Relaxed point defects in Hf7ZrO16 (I-4m2)

Each is one defect in a periodic cell, named by the atoms that it adds and removes. Nearby atoms may have rearranged, and its site needn't be the most stable one. Unless it was free, the lattice is the bulk crystal's, which may come from another functional.

One interstitial H atom (HHf28O64Zr4, charge -1), loosely relaxed in r2SCAN:
97
Lattice="-7.1596 -7.1596 0 7.1596 -7.1596 0 0 0 10.4115" pbc="T T T"
Hf -0.077 -7.2 0.06
Hf -3.563 -7.144 0.06
Zr 3.473 -3.643 0.117
Hf 0.041 -3.505 0.09
O -0.571 -9.025 0.849
O -0.364 -12.506 0.92
O 3.079 -5.501 0.932
O -3.575 -5.268 0.948
O -3.78 -8.903 1.022
O 3.408 -8.937 1.04
O -0.101 -5.347 0.997
O 0.053 -1.629 0.993
O -1.688 -3.427 1.474
O 1.354 -10.7 1.552
O 5.114 -7.155 1.631
O -5.423 -6.976 1.628
O 1.629 -3.558 1.624
O -2.21 -10.861 1.68
O 1.357 -7.36 1.671
O -1.956 -7.119 1.661
Hf -5.435 -8.816 2.548
Hf -1.942 -5.197 2.507
Hf -1.848 -8.995 2.582
Hf 5.343 -8.896 2.625
Hf 1.643 -5.473 2.58
Hf -5.146 -5.155 2.63
H -3.752 -3.775 2.589
Hf -1.688 -12.559 2.674
Hf 1.899 -9.075 2.656
O -3.71 -9.294 3.548
O 0.017 -9.156 3.513
O 3.537 -5.463 3.547
O 0.152 -12.525 3.576
O -3.508 -5.821 3.643
O -0.239 -5.592 3.58
O -0.052 -1.92 3.593
O 3.63 -8.798 3.723
O -1.85 -3.656 4.144
O -1.779 -10.907 4.218
O 1.762 -7.152 4.175
O 5.459 -7.066 4.218
O 1.639 -3.952 4.197
O 1.922 -10.743 4.267
O -1.852 -7.719 4.303
O -5.341 -7.462 4.259
Hf 3.466 -3.678 5.03
Hf 0.006 -10.719 5.147
Zr -0.075 -7.238 5.124
Hf 3.556 -7.08 5.139
Hf -0.082 -3.648 5.191
Hf -3.582 -7.239 5.261
Zr -7.086 -7.108 5.262
Hf 3.66 -10.617 5.384
O 0.486 -12.44 6.128
O 0.363 -8.968 6.145
O -3.553 -9.152 6.243
O 3.988 -8.784 6.207
O -0.059 -5.465 6.22
O -3.431 -5.404 6.173
O 3.885 -5.343 6.184
O 0.117 -1.871 6.206
O 1.816 -3.743 6.731
O -1.437 -10.718 6.842
O -1.781 -7.292 6.801
O 2.023 -7.111 6.808
O -1.704 -3.58 6.797
O 2.219 -10.625 6.922
O -5.171 -7.207 6.872
O 5.804 -7.033 6.902
Hf -1.756 -5.463 7.722
Hf 1.822 -1.938 7.69
Hf -1.828 -12.467 7.849
Hf -5.285 -5.336 7.794
Hf -1.673 -1.711 7.805
Hf -1.909 -9.028 7.879
Hf 1.749 -8.891 7.867
Hf 1.721 -5.422 7.88
O 0.035 -12.369 8.753
O -0.072 -8.949 8.769
O 3.645 -8.833 8.802
O -0.045 -5.418 8.837
O 3.535 -5.449 8.819
O -3.443 -5.089 8.751
O 0.179 -1.525 8.794
O -3.68 -8.861 8.863
O 1.725 -3.589 9.324
O -1.936 -10.752 9.382
O 1.795 -10.58 9.42
O 1.714 -7.24 9.432
O -1.865 -7.117 9.383
O 5.406 -7.088 9.419
O -1.633 -3.283 9.356
O -5.269 -6.731 9.468
Hf 0.105 -14.206 10.336
Hf -0.027 -10.745 10.33
Zr -3.464 -3.484 10.267
Hf 3.608 -7.188 10.356

One interstitial H atom (HHf56O128Zr8, charge +1), relaxed in r2SCAN:
193
Lattice="-14.3193 0 0 0 -14.3193 0 -7.1596 -7.1596 10.4115" pbc="T T T"
Hf -7.169 -14.319 0.004
Hf -3.647 -14.319 0.021
Zr -10.811 -10.774 0.018
Zr -3.634 -10.712 0.001
Hf -0.071 -10.715 0.002
Hf -10.793 -7.159 0.012
Hf -7.244 -7.159 0.029
Zr -3.634 -3.606 0.001
Hf -0.07 -3.602 0.002
Zr -10.811 -3.544 0.019
O -14.554 -12.49 0.937
O -14.554 -1.828 0.936
O -11.057 -12.656 1.044
O -7.26 -12.53 1.019
O -3.678 -12.533 1.025
O -7.351 -8.988 0.996
O -14.394 -8.937 1.021
O -10.827 -8.946 1.017
O -3.723 -8.897 1.029
O -14.394 -5.38 1.02
O -10.827 -5.372 1.017
O -3.723 -5.422 1.028
O -7.351 -5.33 0.996
O -7.26 -1.789 1.019
O -3.677 -1.785 1.025
O -11.058 -1.663 1.044
O -9.052 -14.319 1.56
O -5.461 -14.319 1.592
O -1.878 -14.319 1.599
O -9.138 -10.809 1.61
O -12.629 -10.711 1.603
O -5.469 -10.731 1.593
O -1.915 -10.69 1.596
O -12.597 -7.159 1.577
O -9.046 -7.159 1.597
O -5.593 -7.159 1.614
O -1.85 -7.159 1.587
O -12.629 -3.606 1.603
O -5.469 -3.588 1.592
O -1.915 -3.627 1.596
O -9.138 -3.509 1.609
O -13.087 -14.318 1.812
H -13.887 -14.318 2.374
Hf -8.909 -16.078 2.633
Hf -8.909 -12.56 2.633
Hf -5.358 -12.519 2.605
Hf -1.81 -12.501 2.576
Hf -8.979 -8.973 2.583
Hf -12.548 -8.917 2.601
Hf -5.379 -8.942 2.615
Hf -1.804 -8.926 2.621
Hf -12.548 -5.401 2.601
Hf -5.379 -5.376 2.615
Hf -1.804 -5.391 2.62
Hf -8.98 -5.345 2.584
Hf -5.358 -1.799 2.605
Hf -1.81 -1.817 2.576
Hf -12.469 -12.404 2.691
Hf -12.469 -1.913 2.691
O -14.341 -16.076 3.576
O -10.702 -16.149 3.647
O -7.152 -16.108 3.625
O -3.596 -16.139 3.619
O -14.341 -12.561 3.576
O -10.702 -12.489 3.647
O -7.152 -12.53 3.625
O -3.596 -12.499 3.619
O -14.328 -8.967 3.628
O -10.777 -8.999 3.618
O -3.597 -8.961 3.624
O -7.189 -8.939 3.596
O -14.328 -5.352 3.628
O -7.189 -5.38 3.596
O -3.597 -5.358 3.624
O -10.778 -5.319 3.618
O -16.138 -14.319 4.189
O -12.478 -14.319 4.228
O -8.957 -14.319 4.173
O -5.348 -14.32 4.184
O -12.547 -10.814 4.199
O -16.117 -10.75 4.198
O -8.934 -10.723 4.198
O -5.382 -10.725 4.192
O -16.137 -7.16 4.183
O -12.53 -7.16 4.164
O -9.006 -7.159 4.163
O -5.36 -7.16 4.202
O -16.116 -3.57 4.198
O -8.934 -3.597 4.198
O -5.382 -3.595 4.192
O -12.548 -3.504 4.199
Hf -14.346 -17.893 5.214
Hf -10.719 -17.896 5.218
Hf -3.591 -17.898 5.209
Hf -17.888 -14.32 5.208
Zr -14.319 -14.32 5.211
Zr -7.14 -14.32 5.227
Hf -14.346 -10.748 5.213
Hf -10.718 -10.743 5.217
Hf -7.154 -10.724 5.203
Hf -3.591 -10.742 5.209
Hf -17.914 -7.16 5.238
Zr -14.339 -7.16 5.22
Hf -10.757 -7.161 5.205
Zr -7.194 -7.16 5.18
Hf -7.154 -3.596 5.203
Hf -10.721 -14.319 5.253
O -17.931 -16.103 6.223
O -14.331 -16.12 6.225
O -10.742 -16.107 6.235
O -7.18 -16.141 6.234
O -17.931 -12.538 6.223
O -14.332 -12.52 6.225
O -10.742 -12.532 6.235
O -7.179 -12.499 6.234
O -17.89 -8.955 6.225
O -14.349 -8.976 6.234
O -7.165 -8.958 6.217
O -10.771 -8.94 6.216
O -17.889 -5.365 6.225
O -10.77 -5.381 6.216
O -7.165 -5.363 6.217
O -14.349 -5.345 6.235
O -16.137 -17.884 6.799
O -12.54 -17.896 6.793
O -9.009 -17.909 6.788
O -5.376 -17.909 6.802
O -16.151 -14.32 6.803
O -12.545 -14.32 6.827
O -8.965 -14.32 6.802
O -5.42 -14.32 6.804
O -16.138 -10.756 6.799
O -12.541 -10.744 6.793
O -9.009 -10.731 6.788
O -5.376 -10.731 6.802
O -16.116 -7.16 6.794
O -12.568 -7.16 6.794
O -8.991 -7.16 6.77
O -5.353 -7.16 6.839
Hf -16.134 -19.678 7.799
Hf -12.569 -19.679 7.796
Hf -5.427 -19.686 7.827
Hf -16.181 -16.103 7.821
Hf -12.599 -16.112 7.821
Hf -9.001 -16.118 7.811
Hf -5.421 -16.113 7.805
Hf -16.181 -12.537 7.821
Hf -12.598 -12.527 7.822
Hf -9 -12.521 7.811
Hf -5.421 -12.527 7.805
Hf -16.134 -8.962 7.799
Hf -12.569 -8.961 7.796
Hf -5.427 -8.953 7.827
Hf -9.024 -8.943 7.795
Hf -9.024 -5.378 7.795
O -7.234 -19.76 8.783
O -17.928 -19.739 8.831
O -14.341 -19.679 8.824
O -10.798 -19.641 8.821
O -17.962 -16.157 8.832
O -14.393 -16.099 8.819
O -10.792 -16.085 8.823
O -7.198 -16.092 8.825
O -10.792 -12.553 8.823
O -17.962 -12.481 8.832
O -14.393 -12.538 8.819
O -7.198 -12.546 8.825
O -14.341 -8.96 8.824
O -10.798 -8.997 8.821
O -17.928 -8.899 8.831
O -7.234 -8.878 8.783
O -19.777 -17.958 9.391
O -16.164 -17.941 9.403
O -12.604 -17.859 9.388
O -8.988 -17.868 9.375
O -19.726 -14.319 9.396
O -16.195 -14.319 9.393
O -12.612 -14.319 9.422
O -9.001 -14.32 9.396
O -12.604 -10.78 9.388
O -8.988 -10.77 9.375
O -19.777 -10.68 9.391
O -16.164 -10.697 9.403
O -16.094 -7.16 9.361
O -12.563 -7.16 9.394
O -9.079 -7.16 9.361
O -19.753 -7.159 9.504
Hf -17.869 -7.159 10.309
Hf -7.289 -7.159 10.349
Hf -14.371 -17.912 10.396
Hf -10.798 -14.319 10.371
Hf -7.21 -14.319 10.396
Hf -14.371 -10.727 10.396

One interstitial Cu atom (CuHf28O64Zr4, charge +3), loosely relaxed in r2SCAN:
97
Lattice="-7.1596 -7.1596 0 7.1596 -7.1596 0 0 0 10.4115" pbc="T T T"
Hf 0.021 -7.178 0.101
O -3.068 -8.967 0.807
O -3.044 -5.357 0.803
O 0.361 -12.68 1.008
O 0.075 -9.08 1.015
O 0.085 -5.265 0.998
O 0.428 -1.65 0.957
O 3.584 -8.912 1.081
O 3.587 -5.442 1.069
O -1.572 -10.995 1.487
O 5.473 -7.182 1.524
O -1.527 -3.322 1.486
O 1.955 -10.793 1.593
O 1.729 -7.176 1.582
O 1.961 -3.561 1.583
O -4.729 -7.158 1.806
O -1.413 -7.166 1.842
Hf -1.624 -9.2 2.421
Hf -1.619 -5.124 2.403
Hf 1.769 -8.979 2.549
Hf 1.77 -5.375 2.555
Hf 1.64 -1.869 2.646
Hf 1.63 -12.477 2.681
Hf 5.222 -8.869 2.681
Hf 5.239 -5.479 2.654
Cu -3.349 -7.165 3.043
O -3.52 -8.982 3.328
O -3.504 -5.348 3.329
O -0.128 -12.602 3.637
O 0.014 -5.299 3.639
O -0.109 -1.709 3.608
O 0.026 -9.02 3.653
O 3.464 -8.99 3.697
O 3.49 -5.331 3.677
O -1.845 -10.727 4.102
O 5.208 -7.172 4.148
O -1.857 -3.569 4.096
O 1.747 -10.913 4.195
O 1.736 -7.138 4.159
O 1.746 -3.431 4.176
O -5.374 -7.129 4.276
O -2.084 -7.18 4.389
Zr -0.065 -7.164 5.13
Hf 3.558 -10.674 5.205
Zr 7.061 -7.16 5.224
Hf -0.055 -3.628 5.233
Hf 3.564 -3.648 5.178
Hf -0.054 -10.702 5.251
Hf 3.462 -7.158 5.258
Hf -3.768 -7.16 5.649
O -0.087 -12.506 6.242
O -3.876 -9.077 6.178
O -0.194 -8.878 6.246
O -0.232 -5.446 6.216
O -3.843 -5.252 6.207
O -0.073 -1.818 6.224
O 3.512 -8.947 6.268
O 3.523 -5.367 6.259
O -1.88 -10.714 6.722
O 5.305 -7.161 6.75
O -1.877 -3.588 6.718
O 1.581 -10.645 6.795
O 1.73 -7.155 6.762
O 1.565 -3.702 6.773
O -5.456 -7.165 6.93
O -2.096 -7.167 6.936
Hf 1.764 -12.451 7.83
Hf 5.334 -8.959 7.775
Hf 1.772 -8.916 7.834
Hf 5.335 -5.352 7.757
Hf -1.735 -5.339 7.85
Hf 1.76 -1.91 7.782
Hf -1.731 -8.972 7.879
Hf 1.789 -5.407 7.854
O -3.597 -8.876 8.746
O -0.067 -12.554 8.843
O 3.541 -8.968 8.849
O -3.57 -5.403 8.756
O 3.564 -5.36 8.848
O -0.036 -1.754 8.823
O 0.036 -9.006 8.88
O 0.026 -5.29 8.853
O -1.761 -10.751 9.304
O 5.3 -7.182 9.318
O -1.755 -3.537 9.301
O 1.822 -3.504 9.34
O 1.804 -10.84 9.366
O -1.674 -7.165 9.42
O 1.774 -7.148 9.388
O -5.365 -7.082 9.498
Hf -3.532 -7.161 10.275
Hf 7.097 -7.163 10.279
Hf 0.025 -3.468 10.338
Hf 0.014 -10.874 10.357
Zr -3.555 -10.76 10.38
Hf 3.563 -7.178 10.379
Zr -3.558 -3.58 10.366

One interstitial Cu atom (CuHf28O64Zr4, atomic moments summing to 0.7 μB), loosely relaxed in r2SCAN:
97
Lattice="-7.1596 -7.1596 0 7.1596 -7.1596 0 0 0 10.4115" pbc="T T T"
Zr -3.56 -10.737 0.025
Hf 0.009 -0.049 0.027
Zr 3.567 -10.737 0.078
Hf -0.041 -7.183 0.128
O 0.41 -12.535 0.828
O -3.147 -8.896 0.78
O 3.575 -8.788 1.038
O -3.471 -5.449 1.01
O -0.069 -5.268 1.039
O 0.105 -9.046 1.056
O 3.591 -5.379 1.051
O -0.021 -1.805 1.087
O -1.584 -10.945 1.482
O -5.259 -7.341 1.529
O 1.698 -7.08 1.543
O 5.473 -7.101 1.514
O 1.788 -3.577 1.518
O -1.897 -3.494 1.633
O 2.059 -10.735 1.734
O -1.419 -7.219 1.88
Hf 1.845 -8.848 2.533
Cu -3.435 -7.531 2.515
Hf -1.554 -9.187 2.623
Hf 5.252 -8.845 2.561
Hf -5.35 -5.389 2.558
Hf -1.749 -5.263 2.589
Hf 1.717 -5.346 2.609
Hf 5.28 -5.424 2.67
Hf 1.573 -1.916 2.711
O -3.583 -9.462 3.263
O 0.014 -12.91 3.414
O -3.508 -5.801 3.564
O 3.49 -5.327 3.628
O 0.226 -9.291 3.661
O 3.531 -9.131 3.656
O -0.025 -5.455 3.658
O -0.213 -1.903 3.687
O -1.68 -10.942 4.133
O 1.79 -7.212 4.117
O 5.208 -7.187 4.133
O -5.332 -7.526 4.217
O 1.653 -3.6 4.188
O 1.831 -11.247 4.327
O -1.884 -3.838 4.262
O -1.849 -7.943 4.369
Hf -3.568 -10.726 5.063
Zr 7.14 -7.172 5.129
Zr -0.147 -7.116 5.207
Hf 0.071 -10.682 5.284
Hf 3.541 -10.691 5.285
Hf -3.511 -7.115 5.323
Hf 3.467 -7.123 5.262
Hf -0.099 -3.598 5.29
O -0.052 -12.548 6.14
O -3.705 -9.015 6.122
O 3.57 -5.313 6.203
O 0.008 -8.944 6.345
O 3.496 -8.916 6.251
O -3.586 -5.315 6.292
O -0.081 -5.344 6.34
O -0.028 -1.778 6.266
O -1.798 -10.711 6.682
O -5.356 -7.119 6.722
O 1.745 -10.688 6.838
O 1.799 -7.098 6.793
O 5.312 -7.143 6.761
O 1.686 -3.583 6.777
O -1.835 -3.507 6.833
O -1.9 -7.144 6.889
Hf -1.816 -12.498 7.727
Hf 1.78 -12.532 7.747
Hf 1.768 -1.782 7.716
Hf -1.775 -8.991 7.754
Hf 5.372 -8.889 7.827
Hf 1.748 -5.334 7.791
Hf 1.736 -8.878 7.874
Hf -1.789 -5.318 7.877
O -0.014 -12.285 8.688
O -3.585 -8.709 8.669
O 3.594 -8.755 8.816
O 3.554 -5.376 8.81
O -3.654 -5.296 8.845
O -0.093 -8.853 8.901
O 0.031 -5.164 8.854
O -0.011 -1.758 8.862
O -1.852 -10.686 9.272
O -5.465 -7.074 9.28
O 1.717 -7.109 9.4
O 5.436 -7.022 9.36
O -1.813 -3.515 9.424
O 1.855 -3.42 9.359
O 1.798 -10.506 9.458
O -1.766 -6.888 9.511
Hf -3.659 -7.149 10.211
Hf -0.052 -10.778 10.295
Hf 3.573 -7.085 10.288
Hf 0.043 -3.551 10.344

One interstitial Cu atom (CuHf28O64Zr4, charge +2, atomic moments summing to 0.9 μB), loosely relaxed in r2SCAN:
97
Lattice="-7.1596 -7.1596 0 7.1596 -7.1596 0 0 0 10.4115" pbc="T T T"
Zr -3.594 -10.694 0.04
Zr 3.559 -10.7 0.024
Hf -0.026 -7.19 0.115
O -3.184 -8.796 0.828
O 0.352 -12.553 0.892
O -3.395 -5.411 0.942
O 3.575 -8.805 1.048
O -0.053 -5.281 1.033
O 0.102 -9.031 1.088
O 3.583 -5.349 1.05
O 0.054 -1.736 1.073
O -1.607 -10.891 1.528
O 5.442 -7.093 1.509
O -5.168 -7.291 1.609
O 1.729 -7.084 1.553
O 1.819 -3.554 1.553
O -1.79 -3.447 1.557
O 2.037 -10.738 1.696
O -1.431 -7.217 1.929
Cu -3.354 -7.462 2.25
Hf 1.882 -8.866 2.522
Hf -1.708 -5.208 2.533
Hf 1.776 -12.525 2.569
Hf 5.26 -8.832 2.557
Hf 1.75 -5.327 2.605
Hf -1.501 -9.192 2.701
Hf 5.309 -5.415 2.66
Hf 1.573 -1.903 2.738
O -3.541 -9.329 3.346
O 0.009 -12.848 3.477
O -3.482 -5.958 3.453
O 3.528 -5.31 3.636
O 0.264 -9.231 3.718
O 3.556 -9.115 3.668
O -0.012 -5.452 3.657
O -0.223 -1.952 3.683
O 1.822 -7.198 4.143
O 5.235 -7.179 4.134
O -1.658 -10.874 4.158
O -5.368 -7.532 4.236
O -1.921 -3.9 4.203
O 1.683 -3.59 4.194
O 1.875 -11.236 4.292
O -1.767 -7.746 4.424
Hf -3.548 -10.737 5.064
Zr 0.014 -7.182 5.217
Zr 7.131 -7.185 5.169
Hf 0.112 -10.716 5.298
Hf 3.562 -10.688 5.305
Hf -3.573 -7.189 5.316
Hf 3.53 -7.11 5.287
Hf -0.105 -3.622 5.263
O 0.001 -12.553 6.185
O -3.732 -9.062 6.156
O -3.62 -5.371 6.185
O 3.55 -5.298 6.232
O 0.031 -8.943 6.341
O 3.518 -8.9 6.275
O -0.188 -5.429 6.26
O -0.08 -1.799 6.257
O -1.766 -10.716 6.71
O -5.381 -7.168 6.744
O 1.767 -10.694 6.819
O 1.775 -7.105 6.791
O 5.304 -7.122 6.764
O 1.566 -3.625 6.786
O -1.866 -3.541 6.786
O -1.963 -7.181 6.899
Hf 1.724 -12.555 7.73
Hf 1.725 -1.827 7.733
Hf -1.788 -8.993 7.791
Hf 5.333 -8.914 7.803
Hf -1.78 -5.354 7.844
Hf 1.756 -5.345 7.82
Hf 5.312 -5.33 7.764
Hf 1.74 -8.903 7.887
O -0.053 -12.343 8.746
O -3.612 -8.748 8.702
O -3.661 -5.348 8.765
O 3.531 -5.348 8.841
O 0.02 -5.177 8.834
O -0.076 -8.885 8.913
O 3.571 -8.821 8.852
O -0.058 -1.761 8.855
O -1.859 -10.676 9.324
O -5.507 -7.07 9.278
O 5.368 -7.046 9.349
O 1.775 -10.584 9.428
O 1.716 -7.119 9.396
O -1.827 -3.539 9.369
O 1.823 -3.414 9.38
O -1.744 -6.935 9.483
Hf -3.672 -7.083 10.087
Hf -0.055 -10.778 10.329
Hf 3.545 -7.07 10.327
Hf -0.014 -3.522 10.349
Hf 7.102 -7.175 10.384

One interstitial Cu atom (CuHf28O64Zr4, charge -1), loosely relaxed in r2SCAN:
97
Lattice="-7.1596 -7.1596 0 7.1596 -7.1596 0 0 0 10.4115" pbc="T T T"
Hf 0.117 -10.887 0.017
Hf 0.162 -3.747 0.028
Hf -3.404 -7.339 0.068
Zr 3.627 -3.749 0.132
Hf 0.038 -7.35 0.172
O -3.194 -5.416 0.657
O 0.435 -1.821 0.655
O 3.338 -8.926 1.034
O -0.089 -5.49 1.049
O -0.173 -12.775 1.056
O -0.131 -9.155 1.139
O -3.614 -9.077 1.083
O 3.471 -5.609 1.124
O -1.488 -3.472 1.336
O -5.293 -7.159 1.396
O 5.231 -7.448 1.54
O 1.77 -3.761 1.539
O -1.806 -7.317 1.585
O 1.392 -11.018 1.69
O -1.991 -10.899 1.843
O 1.435 -7.263 1.9
Cu -3.912 -4.054 2.344
Hf -1.841 -5.377 2.413
Hf 5.196 -5.678 2.527
Hf 1.622 -1.896 2.452
Hf 1.689 -9.161 2.582
Hf 4.958 -9.177 2.65
Hf 1.349 -12.828 2.659
Hf -1.821 -9.069 2.746
Hf 1.732 -5.466 2.754
O -3.798 -5.827 3.257
O -0.202 -2.094 3.291
O -3.748 -8.949 3.615
O -0.163 -5.319 3.631
O -0.326 -12.58 3.729
O 3.593 -5.221 3.7
O 0.04 -8.872 3.775
O 3.245 -8.77 3.879
O -5.692 -7.322 4.035
O -2.021 -3.668 4.148
O 1.677 -3.579 4.107
O 1.653 -10.881 4.244
O 5.194 -7.264 4.152
O -1.903 -7.218 4.161
O -1.815 -10.386 4.473
O 1.742 -6.714 4.492
Hf -3.805 -7.17 4.978
Hf -0.18 -3.548 5.024
Hf 3.434 -3.475 5.131
Zr -0.157 -7.031 5.179
Hf 3.423 -10.585 5.278
Zr 6.939 -7.034 5.254
Hf -0.042 -10.562 5.413
Hf 3.508 -7.069 5.389
O -3.897 -5.364 5.891
O -0.343 -1.783 5.95
O 0.048 -12.456 6.295
O -3.433 -8.852 6.272
O 3.642 -8.883 6.348
O 0.117 -5.225 6.293
O 3.655 -5.146 6.308
O 0.095 -8.735 6.376
O -5.382 -7.228 6.617
O -1.728 -6.937 6.748
O -1.858 -3.628 6.665
O 1.84 -3.359 6.67
O 5.331 -7.028 6.796
O 1.791 -10.615 6.865
O -1.495 -10.623 7.083
O 2.046 -7.059 7.074
Hf -5.213 -5.396 7.623
Hf 1.912 -5.137 7.722
Hf -1.659 -1.789 7.66
Hf -5.059 -8.875 7.832
Hf -1.662 -8.708 7.76
Hf -1.518 -5.254 7.858
Hf -1.691 -12.45 7.957
Hf 1.84 -8.869 8.03
O -3.433 -4.99 8.497
O 0.194 -1.425 8.471
O 0.242 -12.503 8.847
O -3.317 -8.977 8.929
O 3.779 -8.898 8.857
O 3.562 -5.473 8.905
O 0.244 -5.36 8.906
O -0.05 -9.035 8.972
O -5.023 -7.057 9.204
O -1.447 -3.423 9.184
O -1.684 -7.055 9.339
O 1.916 -3.471 9.27
O 5.538 -7.059 9.367
O 1.899 -10.559 9.535
O -1.741 -11.127 9.653
O 1.817 -7.468 9.677
Hf -6.885 -7.209 10.162
Zr -3.308 -3.528 10.248
Hf 3.763 -7.258 10.335

One interstitial Ag atom (AgHf28O64Zr4, charge +1), loosely relaxed in r2SCAN:
97
Lattice="-7.1596 -7.1596 0 7.1596 -7.1596 0 0 0 10.4115" pbc="T T T"
Hf -0.098 -7.214 0.006
Hf -3.455 -7.465 0.231
Hf -0.114 -10.729 0.262
O 3.139 -8.952 0.744
O -0.291 -5.36 0.781
O -3.286 -5.409 0.853
O -0.175 -12.782 1.036
O 0.064 -8.929 1.102
O 3.674 -5.436 1.129
O 0.108 -1.831 1.113
O -3.463 -9.227 1.241
O 5.25 -7.405 1.442
O -1.84 -3.442 1.412
O 1.722 -7.058 1.49
O 1.742 -3.76 1.507
O 1.657 -10.898 1.625
O -1.792 -7.3 1.602
O -1.534 -10.817 1.883
O -4.975 -7.211 1.914
Hf -1.717 -5.319 2.377
Hf 1.862 -8.961 2.469
Hf 5.421 -5.598 2.521
Hf 1.867 -1.977 2.557
Hf 1.97 -5.425 2.713
Hf -1.559 -1.852 2.678
Hf -1.805 -9.017 2.838
Hf -5.345 -5.415 2.884
O 3.688 -9.257 3.322
O 0.067 -5.675 3.375
O -3.402 -5.347 3.58
O -0.082 -12.447 3.705
O 0.145 -8.985 3.668
O 3.759 -5.357 3.731
O 0.219 -1.724 3.737
O -3.687 -8.897 3.804
O -1.517 -3.633 4.013
O 2.013 -7.257 4.067
O 5.419 -7.261 4.071
O 1.845 -3.692 4.131
O 1.89 -10.841 4.176
O -1.747 -7.327 4.21
O -1.788 -10.41 4.483
O -5.35 -6.794 4.478
Hf -3.377 -3.567 5.003
Zr 0.126 -7.153 5.061
Hf 0.127 -10.609 5.16
Hf -3.48 -7.072 5.222
Hf 3.679 -7.046 5.248
Zr -0.01 -14.215 5.324
Hf 0.127 -3.463 5.27
Hf -3.569 -10.608 5.377
O 3.959 -8.949 5.923
O 0.347 -5.363 5.993
O -3.685 -5.259 6.181
O -0.079 -12.321 6.29
O -0.138 -8.88 6.338
O 3.526 -5.313 6.29
O -0.037 -1.725 6.288
O -3.627 -8.769 6.384
O -1.664 -3.664 6.623
O 1.738 -10.517 6.654
O 1.922 -7.269 6.714
O 5.359 -7.052 6.739
O -1.818 -6.96 6.717
O 1.811 -3.464 6.789
O -5.481 -7.08 7.029
O -2.065 -10.66 7.067
Hf 1.678 -12.303 7.606
Hf 5.272 -8.955 7.642
Hf -1.863 -8.741 7.733
Hf 1.733 -5.385 7.662
Hf -1.934 -5.281 7.842
Hf 1.528 -8.928 7.905
Hf 5.318 -5.321 7.911
Hf -5.357 -8.874 7.964
O 3.445 -9.154 8.55
O -0.039 -5.281 8.627
O -3.749 -5.145 8.696
O -0.002 -12.947 8.759
O -0.119 -1.803 8.82
O 3.437 -5.431 8.887
O -3.453 -9.064 9.008
O -0.255 -8.94 8.974
O -1.812 -3.545 9.232
O 1.506 -10.713 9.305
O 5.119 -7.328 9.273
O 1.638 -7.212 9.3
O -1.901 -7.04 9.338
O 1.735 -3.539 9.336
O -1.768 -11.169 9.635
O -5.354 -7.711 9.757
Zr 3.598 -10.691 10.257
Hf 6.865 -7.371 10.269
Hf -0.054 -3.579 10.309
Hf 3.398 -7.118 10.379
Ag -5.35 -5.61 10.407
Zr 3.484 -3.706 10.358

One interstitial Ag atom (AgHf28O64Zr4, charge +3), loosely relaxed in r2SCAN:
97
Lattice="-7.1596 -7.1596 0 7.1596 -7.1596 0 0 0 10.4115" pbc="T T T"
Zr 3.584 -10.657 0.001
Hf 7.127 -7.151 0.045
Hf 0.03 -7.244 0.109
Zr 3.559 -3.615 0.09
O -3.575 -8.709 0.658
O -3.374 -5.387 0.862
O 0.162 -12.452 1.021
O -0.132 -5.333 0.977
O 0.057 -9.047 1.135
O 3.585 -8.788 1.077
O 3.527 -5.405 1.078
O 0.009 -1.76 1.095
O -1.786 -10.809 1.532
O 5.446 -7.069 1.53
O 1.724 -3.623 1.527
O 1.677 -7.131 1.563
O -1.819 -3.444 1.575
O 2.043 -10.694 1.653
O -1.566 -7.283 1.851
O -5.536 -7.226 1.857
Ag -3.567 -7.42 2.135
Hf 5.261 -8.811 2.542
Hf -1.725 -5.205 2.488
Hf 1.666 -12.392 2.603
Hf 1.874 -8.88 2.571
Hf 1.75 -5.389 2.628
Hf 5.339 -5.383 2.673
Hf -1.544 -9.198 2.802
Hf 1.501 -1.997 2.78
O -3.604 -9.483 3.311
O -3.592 -5.902 3.435
O -0.004 -12.732 3.631
O -0.063 -5.558 3.598
O 3.539 -5.34 3.637
O 3.578 -9.063 3.706
O -0.274 -2.012 3.73
O 0.226 -9.182 3.758
O 5.288 -7.174 4.142
O -1.685 -10.856 4.199
O 1.821 -7.19 4.153
O -1.951 -3.972 4.203
O 1.618 -3.687 4.163
O 1.869 -11.099 4.25
O -5.369 -7.688 4.364
O -1.842 -7.709 4.358
Hf 3.52 -3.624 5.079
Zr -0.035 -7.194 5.202
Hf -0.161 -3.624 5.247
Zr -0.017 -0.046 5.242
Hf 0.076 -10.744 5.324
Hf 3.555 -10.668 5.325
Hf 3.553 -7.16 5.252
Hf -3.601 -7.19 5.361
O -3.598 -9.078 6.147
O -3.694 -5.353 6.124
O -0.109 -5.41 6.235
O 3.61 -5.373 6.241
O 0.082 -12.568 6.251
O -0.019 -8.942 6.335
O 3.561 -8.894 6.319
O -0.018 -1.859 6.311
O 1.756 -3.65 6.693
O -1.701 -10.772 6.751
O 1.761 -10.66 6.807
O 5.403 -7.159 6.773
O -1.895 -7.131 6.822
O 1.772 -7.133 6.781
O -1.839 -3.533 6.761
O -5.351 -7.178 6.852
Hf -1.766 -8.996 7.73
Hf 1.766 -1.889 7.705
Hf 1.699 -12.506 7.778
Hf 1.826 -5.368 7.777
Hf 5.327 -5.376 7.761
Hf -1.666 -5.33 7.796
Hf 1.76 -8.903 7.877
Hf -1.764 -1.768 7.866
O -3.588 -8.576 8.58
O -3.564 -5.265 8.652
O -0.11 -12.289 8.797
O 0.104 -5.044 8.763
O -0.046 -8.904 8.92
O 3.571 -8.839 8.877
O 3.572 -5.358 8.87
O 0.049 -1.687 8.888
O -1.923 -10.549 9.345
O 1.897 -3.369 9.341
O 1.771 -10.645 9.419
O 1.732 -7.097 9.386
O 5.393 -7.098 9.37
O -1.614 -6.885 9.375
O -5.483 -6.803 9.439
O -1.769 -3.451 9.371
Hf -3.55 -6.963 9.876
Hf -0.1 -10.732 10.301
Hf 3.575 -7.095 10.326
Hf 0.055 -3.53 10.34
